Relaxed structures from a DFT study of an adlayer of C2H4 on Si-terminated IrSi(011) (axes b < a < c)

They can include metastable forms and reference structures, such as a clean host or a free molecule. Learned potentials proposed many of the starting structures, and made any amorphous part.

A slab (C2H4Ir48Si48), relaxed in rev-vdW-DF2 with the first 48 atoms held:
102
Lattice="13.176 0 0 -5.5698 11.9409 0 0 0 22.5" pbc="T T F"
Si 6.923 2.416 6
Si -0.296 2.818 6
Si 2.237 5.401 6
Si 8.194 5.803 6
Si -2.449 8.386 6
Si 3.507 8.788 6
Si 6.04 11.371 6
Si -1.179 11.774 6
Ir 0.398 0.6 6.788
Ir 4.62 2.107 6.788
Ir 8.888 3.585 6.788
Ir -0.066 5.092 6.788
Ir 4.201 6.571 6.788
Ir 8.423 8.078 6.788
Ir -0.485 9.556 6.788
Ir 3.737 11.063 6.788
Ir 6.696 0.194 7.05
Ir 10.963 1.672 7.05
Ir 2.009 3.179 7.05
Ir 6.277 4.657 7.05
Ir -2.677 6.164 7.05
Ir 1.59 7.643 7.05
Ir 5.812 9.15 7.05
Ir -3.096 10.628 7.05
Si 2.703 0.961 7.837
Si 8.66 1.364 7.837
Si 11.193 3.947 7.837
Si 3.973 4.349 7.837
Si 6.506 6.932 7.837
Si -0.713 7.334 7.837
Si 1.82 9.917 7.837
Si 7.777 10.319 7.837
Si 12.434 0.724 8.916
Si 5.215 1.126 8.916
Si 7.747 3.709 8.916
Si 0.528 4.111 8.916
Si 3.061 6.694 8.916
Si 9.018 7.096 8.916
Si -1.625 9.68 8.916
Si 4.331 10.082 8.916
Ir 10.131 0.415 9.704
Ir 1.222 1.894 9.704
Ir 5.444 3.401 9.704
Ir 9.712 4.879 9.704
Ir 0.758 6.386 9.704
Ir 5.025 7.864 9.704
Ir -3.929 9.371 9.704
Ir 0.339 10.849 9.704
Ir -1.373 2.974 9.909
Ir 2.838 4.486 9.913
Ir 7.115 5.961 9.91
Ir -1.852 7.468 9.907
Ir 2.426 8.942 9.901
Ir 6.639 10.458 9.911
Ir -2.253 11.931 9.902
Ir 7.525 1.5 9.961
Si 3.515 2.267 10.738
Si 9.526 2.652 10.731
Si 4.823 5.635 10.739
Si 7.316 8.239 10.741
Si 0.134 8.626 10.725
Si 2.612 11.225 10.742
Si -4.551 11.609 10.728
Si -1.172 5.254 10.752
Si 0.114 2.146 11.882
Si 6.146 2.497 11.873
Si 8.604 5.128 11.884
Si 1.454 5.468 11.885
Si 3.912 8.105 11.87
Si -3.236 8.455 11.875
Si -0.707 11.064 11.906
Si 5.256 11.449 11.876
Ir 1.599 7.807 12.541
Ir 10.99 1.838 12.589
Ir 2.164 3.265 12.597
Ir 6.299 4.835 12.588
Ir -2.518 6.25 12.597
Ir 5.963 9.242 12.577
Ir -3.061 10.802 12.551
Ir 6.788 0.308 12.737
Ir 4.194 1.351 12.793
Ir 8.388 2.871 12.772
Ir -0.482 4.33 12.816
Ir 3.694 5.867 12.799
Ir 8.004 7.319 12.808
Ir -1.001 8.835 12.756
Ir 3.287 10.281 12.763
Ir 7.5 11.829 12.791
Si 9.116 0.615 13.394
Si 1.863 1.045 13.402
Si 4.413 3.635 13.405
Si 10.352 4.033 13.409
Si -0.263 6.619 13.425
Si 5.669 7.03 13.408
Si 8.227 9.603 13.402
Si 1.001 9.922 13.633
C 6.211 0.164 14.854
H 5.136 0.403 14.924
H 6.765 0.947 15.386
C 0.889 10.678 15.358
H 1.869 10.581 15.854
H 0.106 10.288 16.025

A slab (C2H4Ir48Si48), relaxed in rev-vdW-DF2 with the first 48 atoms held:
102
Lattice="13.176 0 0 -5.5698 11.9409 0 0 0 22.5" pbc="T T F"
Si 6.923 2.416 6
Si -0.296 2.818 6
Si 2.237 5.401 6
Si 8.194 5.803 6
Si -2.449 8.386 6
Si 3.507 8.788 6
Si 6.04 11.371 6
Si -1.179 11.774 6
Ir 0.398 0.6 6.788
Ir 4.62 2.107 6.788
Ir 8.888 3.585 6.788
Ir -0.066 5.092 6.788
Ir 4.201 6.571 6.788
Ir 8.423 8.078 6.788
Ir -0.485 9.556 6.788
Ir 3.737 11.063 6.788
Ir 6.696 0.194 7.05
Ir 10.963 1.672 7.05
Ir 2.009 3.179 7.05
Ir 6.277 4.657 7.05
Ir -2.677 6.164 7.05
Ir 1.59 7.643 7.05
Ir 5.812 9.15 7.05
Ir -3.096 10.628 7.05
Si 2.703 0.961 7.837
Si 8.66 1.364 7.837
Si 11.193 3.947 7.837
Si 3.973 4.349 7.837
Si 6.506 6.932 7.837
Si -0.713 7.334 7.837
Si 1.82 9.917 7.837
Si 7.777 10.319 7.837
Si 12.434 0.724 8.916
Si 5.215 1.126 8.916
Si 7.747 3.709 8.916
Si 0.528 4.111 8.916
Si 3.061 6.694 8.916
Si 9.018 7.096 8.916
Si -1.625 9.68 8.916
Si 4.331 10.082 8.916
Ir 10.131 0.415 9.704
Ir 1.222 1.894 9.704
Ir 5.444 3.401 9.704
Ir 9.712 4.879 9.704
Ir 0.758 6.386 9.704
Ir 5.025 7.864 9.704
Ir -3.929 9.371 9.704
Ir 0.339 10.849 9.704
Ir 7.519 1.498 9.91
Ir -1.379 2.968 9.903
Ir 2.836 4.482 9.912
Ir -1.857 7.471 9.898
Ir 2.424 8.941 9.908
Ir 6.634 10.468 9.897
Ir -2.258 11.931 9.899
Ir 7.133 6.002 9.983
Si 3.506 2.268 10.742
Si 9.501 2.637 10.73
Si -1.158 5.243 10.718
Si 4.812 5.632 10.743
Si 7.317 8.285 10.723
Si 0.124 8.618 10.722
Si 2.62 11.224 10.73
Si -4.552 11.606 10.713
Si 0.1 2.118 11.879
Si 6.115 2.456 11.888
Si 8.564 5.027 11.865
Si 1.444 5.446 11.882
Si 3.885 8.072 11.878
Si -3.317 8.437 11.905
Si -0.799 11.068 11.873
Si 5.218 11.403 11.865
Ir -2.538 6.188 12.505
Ir 5.97 9.186 12.514
Ir -3.118 10.771 12.524
Ir 6.826 0.243 12.583
Ir 10.963 1.808 12.555
Ir 2.145 3.232 12.595
Ir 6.248 4.774 12.59
Ir 1.573 7.796 12.562
Ir 7.447 11.797 12.738
Ir 4.17 1.302 12.788
Ir 8.359 2.826 12.799
Ir -0.5 4.297 12.79
Ir 3.666 5.843 12.797
Ir 7.986 7.155 12.782
Ir -1.048 8.815 12.765
Ir 3.29 10.258 12.777
Si 9.087 0.592 13.41
Si 1.828 0.993 13.408
Si 4.387 3.582 13.421
Si 10.348 3.984 13.4
Si -0.302 6.586 13.38
Si 5.641 7.008 13.421
Si 0.938 9.973 13.405
Si 8.134 9.63 13.565
C 8.66 7.49 14.835
H 9.739 7.304 14.866
C 8.327 8.899 15.297
H 8.131 6.678 15.355
H 7.35 8.963 15.799
H -4.075 9.367 15.922

A slab (C2H4Ir48Si48), relaxed in rev-vdW-DF2 with the first 48 atoms held:
102
Lattice="13.176 0 0 -5.5698 11.9409 0 0 0 22.5" pbc="T T F"
Si 6.923 2.416 6
Si -0.296 2.818 6
Si 2.237 5.401 6
Si 8.194 5.803 6
Si -2.449 8.386 6
Si 3.507 8.788 6
Si 6.04 11.371 6
Si -1.179 11.774 6
Ir 0.398 0.6 6.788
Ir 4.62 2.107 6.788
Ir 8.888 3.585 6.788
Ir -0.066 5.092 6.788
Ir 4.201 6.571 6.788
Ir 8.423 8.078 6.788
Ir -0.485 9.556 6.788
Ir 3.737 11.063 6.788
Ir 6.696 0.194 7.05
Ir 10.963 1.672 7.05
Ir 2.009 3.179 7.05
Ir 6.277 4.657 7.05
Ir -2.677 6.164 7.05
Ir 1.59 7.643 7.05
Ir 5.812 9.15 7.05
Ir -3.096 10.628 7.05
Si 2.703 0.961 7.837
Si 8.66 1.364 7.837
Si 11.193 3.947 7.837
Si 3.973 4.349 7.837
Si 6.506 6.932 7.837
Si -0.713 7.334 7.837
Si 1.82 9.917 7.837
Si 7.777 10.319 7.837
Si 12.434 0.724 8.916
Si 5.215 1.126 8.916
Si 7.747 3.709 8.916
Si 0.528 4.111 8.916
Si 3.061 6.694 8.916
Si 9.018 7.096 8.916
Si -1.625 9.68 8.916
Si 4.331 10.082 8.916
Ir 10.131 0.415 9.704
Ir 1.222 1.894 9.704
Ir 5.444 3.401 9.704
Ir 9.712 4.879 9.704
Ir 0.758 6.386 9.704
Ir 5.025 7.864 9.704
Ir -3.929 9.371 9.704
Ir 0.339 10.849 9.704
Ir 7.523 1.5 9.912
Ir -1.376 2.974 9.908
Ir 2.836 4.485 9.915
Ir 7.111 5.958 9.902
Ir -1.852 7.475 9.906
Ir 2.427 8.947 9.909
Ir -2.252 11.93 9.896
Ir 6.636 10.453 9.951
Si 3.508 2.27 10.747
Si 9.504 2.65 10.739
Si -1.172 5.256 10.735
Si 4.814 5.636 10.729
Si 7.324 8.242 10.741
Si 0.126 8.623 10.734
Si 2.622 11.226 10.745
Si -4.519 11.595 10.697
Si 0.111 2.149 11.881
Si 6.133 2.474 11.882
Si 8.594 5.111 11.874
Si 1.451 5.471 11.883
Si 3.909 8.121 11.881
Si -3.268 8.484 11.908
Si -0.775 11.095 11.878
Si 5.23 11.442 11.859
Ir 6.839 0.276 12.604
Ir 10.979 1.84 12.575
Ir 2.154 3.262 12.605
Ir 6.288 4.807 12.558
Ir -2.536 6.253 12.563
Ir 1.6 7.813 12.57
Ir -3.081 10.804 12.558
Ir 5.93 9.262 12.698
Ir 7.482 11.809 12.681
Ir 4.188 1.337 12.804
Ir 8.374 2.872 12.801
Ir -0.495 4.331 12.803
Ir 3.692 5.864 12.795
Ir 8.002 7.308 12.764
Ir -1.012 8.844 12.794
Ir 3.296 10.303 12.811
Si 9.094 0.644 13.414
Si 1.836 1.02 13.407
Si 4.41 3.615 13.407
Si 10.351 4.036 13.406
Si -0.282 6.613 13.403
Si 5.694 6.991 13.354
Si 0.961 10 13.42
Si 8.252 9.598 13.613
C 6.022 9.698 14.867
H 5.656 10.73 14.944
C 7.479 9.586 15.349
H 5.327 9.04 15.404
H 7.683 8.64 15.871
H 7.785 10.428 15.988

A slab (C2H4Ir48Si48), relaxed in rev-vdW-DF2 with the first 48 atoms held:
102
Lattice="13.176 0 0 -5.5698 11.9409 0 0 0 22.5" pbc="T T F"
Si 6.923 2.416 6
Si -0.296 2.818 6
Si 2.237 5.401 6
Si 8.194 5.803 6
Si -2.449 8.386 6
Si 3.507 8.788 6
Si 6.04 11.371 6
Si -1.179 11.774 6
Ir 0.398 0.6 6.788
Ir 4.62 2.107 6.788
Ir 8.888 3.585 6.788
Ir -0.066 5.092 6.788
Ir 4.201 6.571 6.788
Ir 8.423 8.078 6.788
Ir -0.485 9.556 6.788
Ir 3.737 11.063 6.788
Ir 6.696 0.194 7.05
Ir 10.963 1.672 7.05
Ir 2.009 3.179 7.05
Ir 6.277 4.657 7.05
Ir -2.677 6.164 7.05
Ir 1.59 7.643 7.05
Ir 5.812 9.15 7.05
Ir -3.096 10.628 7.05
Si 2.703 0.961 7.837
Si 8.66 1.364 7.837
Si 11.193 3.947 7.837
Si 3.973 4.349 7.837
Si 6.506 6.932 7.837
Si -0.713 7.334 7.837
Si 1.82 9.917 7.837
Si 7.777 10.319 7.837
Si 12.434 0.724 8.916
Si 5.215 1.126 8.916
Si 7.747 3.709 8.916
Si 0.528 4.111 8.916
Si 3.061 6.694 8.916
Si 9.018 7.096 8.916
Si -1.625 9.68 8.916
Si 4.331 10.082 8.916
Ir 10.131 0.415 9.704
Ir 1.222 1.894 9.704
Ir 5.444 3.401 9.704
Ir 9.712 4.879 9.704
Ir 0.758 6.386 9.704
Ir 5.025 7.864 9.704
Ir -3.929 9.371 9.704
Ir 0.339 10.849 9.704
Ir -1.359 2.978 9.88
Ir 2.832 4.485 9.909
Ir 7.109 5.953 9.907
Ir -1.848 7.474 9.919
Ir 2.422 8.943 9.907
Ir 6.634 10.454 9.905
Ir -2.263 11.927 9.911
Ir 7.542 1.541 9.97
Si 3.492 2.269 10.733
Si 9.558 2.648 10.678
Si -1.173 5.255 10.727
Si 4.807 5.637 10.735
Si 7.313 8.235 10.729
Si 0.131 8.617 10.742
Si 2.639 11.217 10.734
Si -4.563 11.603 10.724
Si 0.091 2.106 11.868
Si 6.042 2.435 11.861
Si 8.544 5.068 11.883
Si 1.431 5.458 11.879
Si 3.88 8.081 11.88
Si -3.26 8.419 11.882
Si -0.821 11.051 11.882
Si 5.186 11.416 11.916
Ir 6.8 0.204 12.505
Ir 10.941 1.812 12.474
Ir 2.13 3.239 12.586
Ir 6.24 4.795 12.561
Ir -2.574 6.18 12.577
Ir 1.573 7.798 12.581
Ir 5.94 9.203 12.563
Ir -3.121 10.768 12.566
Ir 8.246 2.737 12.703
Ir 4.149 1.304 12.791
Ir -0.503 4.303 12.773
Ir 3.656 5.84 12.793
Ir 7.974 7.275 12.785
Ir -1.037 8.809 12.789
Ir 3.283 10.267 12.788
Ir 7.448 11.798 12.768
Si 10.335 3.93 13.311
Si 1.811 1.017 13.414
Si 4.366 3.594 13.423
Si -0.31 6.575 13.399
Si 5.64 6.992 13.402
Si 8.185 9.562 13.402
Si 0.942 9.985 13.434
Si 9.069 0.599 13.606
C 8.234 2.678 14.926
H 7.147 2.714 15.076
C 8.852 1.345 15.349
H 8.684 3.561 15.398
H 9.813 1.454 15.872
H 8.162 0.743 15.961

A slab (C6H12Ir48Si48), relaxed in rev-vdW-DF2 with the first 48 atoms held:
114
Lattice="13.176 0 0 -5.5698 11.9409 0 0 0 22.5" pbc="T T F"
Si 6.923 2.416 6
Si -0.296 2.818 6
Si 2.237 5.401 6
Si 8.194 5.803 6
Si -2.449 8.386 6
Si 3.507 8.788 6
Si 6.04 11.371 6
Si -1.179 11.774 6
Ir 0.398 0.6 6.788
Ir 4.62 2.107 6.788
Ir 8.888 3.585 6.788
Ir -0.066 5.092 6.788
Ir 4.201 6.571 6.788
Ir 8.423 8.078 6.788
Ir -0.485 9.556 6.788
Ir 3.737 11.063 6.788
Ir 6.696 0.194 7.05
Ir 10.963 1.672 7.05
Ir 2.009 3.179 7.05
Ir 6.277 4.657 7.05
Ir -2.677 6.164 7.05
Ir 1.59 7.643 7.05
Ir 5.812 9.15 7.05
Ir -3.096 10.628 7.05
Si 2.703 0.961 7.837
Si 8.66 1.364 7.837
Si 11.193 3.947 7.837
Si 3.973 4.349 7.837
Si 6.506 6.932 7.837
Si -0.713 7.334 7.837
Si 1.82 9.917 7.837
Si 7.777 10.319 7.837
Si 12.434 0.724 8.916
Si 5.215 1.126 8.916
Si 7.747 3.709 8.916
Si 0.528 4.111 8.916
Si 3.061 6.694 8.916
Si 9.018 7.096 8.916
Si -1.625 9.68 8.916
Si 4.331 10.082 8.916
Ir 10.131 0.415 9.704
Ir 1.222 1.894 9.704
Ir 5.444 3.401 9.704
Ir 9.712 4.879 9.704
Ir 0.758 6.386 9.704
Ir 5.025 7.864 9.704
Ir -3.929 9.371 9.704
Ir 0.339 10.849 9.704
Ir 7.115 5.954 9.908
Ir -1.857 7.466 9.902
Ir 2.423 8.935 9.899
Ir 6.63 10.456 9.898
Ir -2.259 11.921 9.895
Ir 7.518 1.494 9.95
Ir -1.368 2.975 9.951
Ir 2.835 4.481 9.964
Si 3.493 2.262 10.719
Si 9.53 2.634 10.705
Si -1.179 5.268 10.713
Si 4.838 5.629 10.716
Si 7.311 8.239 10.723
Si 0.132 8.62 10.717
Si 2.608 11.227 10.724
Si -4.553 11.605 10.698
Si 0.156 2.068 11.89
Si 6.11 2.446 11.856
Si 8.574 5.085 11.874
Si 1.428 5.424 11.875
Si 3.88 8.056 11.866
Si -3.27 8.405 11.872
Si -0.754 11.01 11.894
Si 5.168 11.432 11.889
Ir 1.569 7.759 12.525
Ir 5.926 9.207 12.537
Ir -3.1 10.741 12.506
Ir 6.283 4.777 12.564
Ir -2.56 6.206 12.567
Ir 6.757 0.264 12.666
Ir 4.127 1.29 12.729
Ir 11.026 1.748 12.664
Ir 8.366 2.791 12.706
Ir 2.072 3.245 12.731
Ir -0.538 4.288 12.737
Ir 3.677 5.809 12.748
Ir -1.031 8.784 12.738
Ir 3.242 10.231 12.711
Ir 7.475 11.759 12.717
Ir 7.962 7.277 12.783
Si 4.404 3.562 13.372
Si 10.289 3.989 13.37
Si -0.299 6.567 13.4
Si 5.631 6.986 13.385
Si 8.2 9.555 13.398
Si 9.024 0.558 13.575
Si 1.854 0.906 13.605
Si 0.966 9.884 13.602
C 6.238 0.151 14.804
C 11.153 1.19 14.79
C 1.514 3.087 14.848
H 11.832 0.323 14.873
H 5.171 0.422 14.878
H 0.446 3.346 14.923
C 9.757 0.804 15.3
H 6.814 0.917 15.341
C 1.746 1.65 15.338
H 11.618 2.03 15.322
C 0.876 10.659 15.32
H 2.083 3.855 15.389
H 2.722 1.539 15.838
H 9.254 1.655 15.786
H 1.85 10.538 15.822
H 0.958 1.264 16.002
H 0.08 10.299 15.987
H 4.181 11.882 15.983

A slab (C6H12Ir48Si48), relaxed in rev-vdW-DF2 with the first 48 atoms held:
114
Lattice="13.176 0 0 -5.5698 11.9409 0 0 0 22.5" pbc="T T F"
Si 6.923 2.416 6
Si -0.296 2.818 6
Si 2.237 5.401 6
Si 8.194 5.803 6
Si -2.449 8.386 6
Si 3.507 8.788 6
Si 6.04 11.371 6
Si -1.179 11.774 6
Ir 0.398 0.6 6.788
Ir 4.62 2.107 6.788
Ir 8.888 3.585 6.788
Ir -0.066 5.092 6.788
Ir 4.201 6.571 6.788
Ir 8.423 8.078 6.788
Ir -0.485 9.556 6.788
Ir 3.737 11.063 6.788
Ir 6.696 0.194 7.05
Ir 10.963 1.672 7.05
Ir 2.009 3.179 7.05
Ir 6.277 4.657 7.05
Ir -2.677 6.164 7.05
Ir 1.59 7.643 7.05
Ir 5.812 9.15 7.05
Ir -3.096 10.628 7.05
Si 2.703 0.961 7.837
Si 8.66 1.364 7.837
Si 11.193 3.947 7.837
Si 3.973 4.349 7.837
Si 6.506 6.932 7.837
Si -0.713 7.334 7.837
Si 1.82 9.917 7.837
Si 7.777 10.319 7.837
Si 12.434 0.724 8.916
Si 5.215 1.126 8.916
Si 7.747 3.709 8.916
Si 0.528 4.111 8.916
Si 3.061 6.694 8.916
Si 9.018 7.096 8.916
Si -1.625 9.68 8.916
Si 4.331 10.082 8.916
Ir 10.131 0.415 9.704
Ir 1.222 1.894 9.704
Ir 5.444 3.401 9.704
Ir 9.712 4.879 9.704
Ir 0.758 6.386 9.704
Ir 5.025 7.864 9.704
Ir -3.929 9.371 9.704
Ir 0.339 10.849 9.704
Ir -1.37 2.956 9.884
Ir 2.829 4.481 9.891
Ir -1.862 7.467 9.885
Ir 2.415 8.93 9.906
Ir -2.254 11.922 9.89
Ir 7.535 1.523 9.97
Ir 7.128 5.982 9.964
Ir 6.654 10.49 9.957
Si 3.498 2.261 10.694
Si 9.524 2.657 10.688
Si -1.166 5.241 10.673
Si 4.795 5.634 10.711
Si 7.315 8.261 10.708
Si 0.122 8.599 10.712
Si 2.609 11.208 10.713
Si -4.526 11.61 10.701
Si 5.127 11.302 11.843
Si 0.068 1.977 11.893
Si 6.025 2.36 11.865
Si 8.548 4.927 11.883
Si 1.399 5.393 11.871
Si 3.826 8.003 11.882
Si -3.356 8.362 11.895
Si -0.862 10.967 11.861
Ir 10.866 1.749 12.44
Ir -2.572 6.107 12.439
Ir 6.756 0.14 12.541
Ir 2.1 3.156 12.477
Ir 6.171 4.7 12.493
Ir 5.915 9.086 12.484
Ir -3.191 10.714 12.474
Ir 1.516 7.722 12.562
Ir 4.106 1.202 12.712
Ir -0.539 4.18 12.685
Ir -1.102 8.727 12.729
Ir 7.295 11.676 12.725
Ir 8.201 2.717 12.757
Ir 3.613 5.764 12.759
Ir 7.948 7.07 12.753
Ir 3.229 10.185 12.755
Si 9.03 0.527 13.399
Si 4.295 3.49 13.397
Si -0.368 6.47 13.373
Si 5.591 6.924 13.394
Si 0.867 9.893 13.406
Si 1.853 0.91 13.537
Si 10.39 3.895 13.512
Si 8.105 9.547 13.538
C 12.879 0.404 14.808
C 8.238 3.446 14.816
C 8.594 7.404 14.814
H 12.187 1.253 14.86
H 7.594 4.332 14.859
H 9.673 7.217 14.863
C 1.102 0.8 15.266
C 9.661 3.769 15.252
H 8.063 6.603 15.348
C 8.256 8.816 15.275
H 6.872 11.487 15.341
H 7.754 2.622 15.359
H 1.141 1.731 15.85
H 10.149 2.924 15.763
H 7.269 8.874 15.76
H -3.954 11.939 15.819
H 9.753 4.673 15.874
H -4.157 9.271 15.923

A slab (C6H12Ir48Si48), relaxed in rev-vdW-DF2 with the first 48 atoms held:
114
Lattice="13.176 0 0 -5.5698 11.9409 0 0 0 22.5" pbc="T T F"
Si 6.923 2.416 6
Si -0.296 2.818 6
Si 2.237 5.401 6
Si 8.194 5.803 6
Si -2.449 8.386 6
Si 3.507 8.788 6
Si 6.04 11.371 6
Si -1.179 11.774 6
Ir 0.398 0.6 6.788
Ir 4.62 2.107 6.788
Ir 8.888 3.585 6.788
Ir -0.066 5.092 6.788
Ir 4.201 6.571 6.788
Ir 8.423 8.078 6.788
Ir -0.485 9.556 6.788
Ir 3.737 11.063 6.788
Ir 6.696 0.194 7.05
Ir 10.963 1.672 7.05
Ir 2.009 3.179 7.05
Ir 6.277 4.657 7.05
Ir -2.677 6.164 7.05
Ir 1.59 7.643 7.05
Ir 5.812 9.15 7.05
Ir -3.096 10.628 7.05
Si 2.703 0.961 7.837
Si 8.66 1.364 7.837
Si 11.193 3.947 7.837
Si 3.973 4.349 7.837
Si 6.506 6.932 7.837
Si -0.713 7.334 7.837
Si 1.82 9.917 7.837
Si 7.777 10.319 7.837
Si 12.434 0.724 8.916
Si 5.215 1.126 8.916
Si 7.747 3.709 8.916
Si 0.528 4.111 8.916
Si 3.061 6.694 8.916
Si 9.018 7.096 8.916
Si -1.625 9.68 8.916
Si 4.331 10.082 8.916
Ir 10.131 0.415 9.704
Ir 1.222 1.894 9.704
Ir 5.444 3.401 9.704
Ir 9.712 4.879 9.704
Ir 0.758 6.386 9.704
Ir 5.025 7.864 9.704
Ir -3.929 9.371 9.704
Ir 0.339 10.849 9.704
Ir 2.831 4.487 9.909
Ir 7.11 5.952 9.907
Ir -1.862 7.473 9.893
Ir 2.42 8.935 9.901
Ir 6.63 10.458 9.895
Ir 7.517 1.494 9.951
Ir -1.376 2.973 9.954
Ir -2.257 11.929 9.957
Si 3.503 2.287 10.707
Si 9.524 2.632 10.715
Si -1.182 5.274 10.71
Si 4.816 5.629 10.733
Si 7.31 8.247 10.701
Si 0.125 8.621 10.714
Si 2.607 11.229 10.727
Si -4.549 11.586 10.712
Si 0.086 2.104 11.863
Si 6.118 2.455 11.865
Si 8.568 5.075 11.871
Si 1.427 5.436 11.882
Si 3.868 8.056 11.868
Si -3.323 8.46 11.892
Si -0.74 11.027 11.895
Si 5.17 11.443 11.887
Ir -2.566 6.231 12.537
Ir 1.565 7.765 12.533
Ir 5.917 9.202 12.499
Ir 2.125 3.23 12.573
Ir 6.27 4.788 12.565
Ir 6.77 0.273 12.693
Ir 4.148 1.309 12.727
Ir 11.022 1.747 12.688
Ir 8.372 2.802 12.723
Ir -0.536 4.296 12.746
Ir 7.945 7.265 12.724
Ir -1.022 8.789 12.737
Ir 3.245 10.238 12.712
Ir -3.043 10.709 12.684
Ir 7.483 11.743 12.725
Ir 3.669 5.828 12.789
Si 1.813 1.007 13.366
Si 4.386 3.58 13.383
Si 10.297 4.011 13.374
Si -0.301 6.565 13.399
Si 5.638 7.006 13.405
Si 9.03 0.561 13.595
Si 8.105 9.527 13.598
Si 0.972 9.89 13.606
C 6.267 0.153 14.831
C 11.161 1.179 14.805
C -2.924 10.124 14.804
H 11.83 0.302 14.866
H 5.207 0.445 14.914
H -2.254 9.248 14.875
C 9.766 0.802 15.321
H 11.646 2.009 15.334
C -4.322 9.749 15.318
C 0.89 10.653 15.33
H -2.446 10.953 15.341
H 6.862 0.903 15.372
H 9.268 1.658 15.803
H 1.863 10.515 15.828
H -4.816 10.599 15.816
H 8.836 8.877 15.987
H 0.093 10.296 16
H 4.185 11.883 16.006

A slab (C6H12Ir48Si48), relaxed in rev-vdW-DF2 with the first 48 atoms held:
114
Lattice="13.176 0 0 -5.5698 11.9409 0 0 0 22.5" pbc="T T F"
Si 6.923 2.416 6
Si -0.296 2.818 6
Si 2.237 5.401 6
Si 8.194 5.803 6
Si -2.449 8.386 6
Si 3.507 8.788 6
Si 6.04 11.371 6
Si -1.179 11.774 6
Ir 0.398 0.6 6.788
Ir 4.62 2.107 6.788
Ir 8.888 3.585 6.788
Ir -0.066 5.092 6.788
Ir 4.201 6.571 6.788
Ir 8.423 8.078 6.788
Ir -0.485 9.556 6.788
Ir 3.737 11.063 6.788
Ir 6.696 0.194 7.05
Ir 10.963 1.672 7.05
Ir 2.009 3.179 7.05
Ir 6.277 4.657 7.05
Ir -2.677 6.164 7.05
Ir 1.59 7.643 7.05
Ir 5.812 9.15 7.05
Ir -3.096 10.628 7.05
Si 2.703 0.961 7.837
Si 8.66 1.364 7.837
Si 11.193 3.947 7.837
Si 3.973 4.349 7.837
Si 6.506 6.932 7.837
Si -0.713 7.334 7.837
Si 1.82 9.917 7.837
Si 7.777 10.319 7.837
Si 12.434 0.724 8.916
Si 5.215 1.126 8.916
Si 7.747 3.709 8.916
Si 0.528 4.111 8.916
Si 3.061 6.694 8.916
Si 9.018 7.096 8.916
Si -1.625 9.68 8.916
Si 4.331 10.082 8.916
Ir 10.131 0.415 9.704
Ir 1.222 1.894 9.704
Ir 5.444 3.401 9.704
Ir 9.712 4.879 9.704
Ir 0.758 6.386 9.704
Ir 5.025 7.864 9.704
Ir -3.929 9.371 9.704
Ir 0.339 10.849 9.704
Ir 7.507 1.491 9.892
Ir 11.796 2.956 9.889
Ir 2.829 4.489 9.892
Ir -1.865 7.461 9.896
Ir 2.42 8.929 9.9
Ir 3.337 0.027 9.957
Ir 7.131 5.998 9.966
Ir 6.657 10.492 9.962
Si 3.505 2.303 10.716
Si 9.482 2.638 10.689
Si -1.171 5.233 10.688
Si 4.814 5.628 10.708
Si 7.307 8.271 10.727
Si 0.121 8.596 10.696
Si 2.623 11.206 10.692
Si -4.526 11.616 10.706
Si -0.865 10.924 11.839
Si 5.141 11.3 11.849
Si 0.082 1.992 11.901
Si 6.02 2.398 11.91
Si 8.516 4.971 11.853
Si 1.384 5.358 11.857
Si 3.85 8.007 11.88
Si -3.358 8.353 11.905
Ir 6.778 0.145 12.475
Ir 10.886 1.738 12.462
Ir 2.135 3.142 12.486
Ir 6.19 4.717 12.506
Ir -2.576 6.108 12.482
Ir 1.528 7.71 12.517
Ir 5.914 9.088 12.519
Ir -3.201 10.688 12.47
Ir 4.136 1.104 12.74
Ir 8.284 2.754 12.743
Ir -0.544 4.19 12.726
Ir 3.594 5.755 12.716
Ir -1.092 8.715 12.733
Ir 3.23 10.182 12.75
Ir 7.307 11.685 12.738
Ir 7.943 7.09 12.769
Si 9.013 0.53 13.368
Si 10.289 3.906 13.364
Si -0.337 6.48 13.367
Si 5.575 6.899 13.421
Si 0.892 9.879 13.383
Si 1.865 0.918 13.541
Si 4.275 3.576 13.556
Si 8.107 9.553 13.562
C 12.902 0.415 14.822
C 4.734 1.417 14.821
C 8.593 7.42 14.829
H 5.801 1.177 14.882
H 12.241 1.287 14.882
H 9.674 7.242 14.871
H 4.155 0.64 15.345
C 1.139 0.763 15.28
C 4.461 2.843 15.286
H 8.066 6.602 15.34
C 8.246 8.824 15.302
H 6.868 11.51 15.35
H 3.499 2.943 15.812
H 7.255 8.876 15.778
H -3.935 11.866 15.795
H 1.196 1.666 15.907
H 5.263 3.28 15.898
H -4.172 9.277 15.958
